Relaxed crystal structures

ScHf3N (Pmn21), relaxed in r2SCAN:
{"group": "Pmn2_1", "cell": {"a": 6.445, "b": 5.637, "c": 5.139}, "sites": [["Sc", "2a", 0, 0.1745, 0], ["Hf", "2a", 0, 0.8295, 0.5007], ["Hf", "4b", 0.2487, 0.3516, 0.5099], ["N", "2a", 0, 0.5098, 0.7538]]}

Hf3ON (R3c), relaxed in r2SCAN:
{"group": "R3c", "cell": {"a": 5.575, "c": 15.428}, "sites": [["Hf", "18b", 0.005, 0.3325, 0], ["O", "6a", 0, 0, 0.0884], ["N", "6a", 0, 0, 0.4138]]}
